Relaxed structures: KTaO3/SrHfO3 on KTaO3(001)

Each layer is strained to the substrate's lattice, and an alloy is one ordered cell. In a superlattice, the layers' middles were held while the interfaces relaxed.

Bulk SrHfO3, strained in its (001) plane, started from a⁻a⁻c⁺ tilts (SrHfO3), relaxed in r2SCAN:
{"group": "Pnma", "cell": {"a": 5.643, "b": 8.318, "c": 5.643}, "sites": [["Hf", "4a", 0, 0, 0], ["O", "4c", 0.0124, 0.25, 0.0556], ["O", "8d", 0.2008, 0.0292, 0.7008], ["Sr", "4c", 0.0251, 0.75, 0.4973]]}
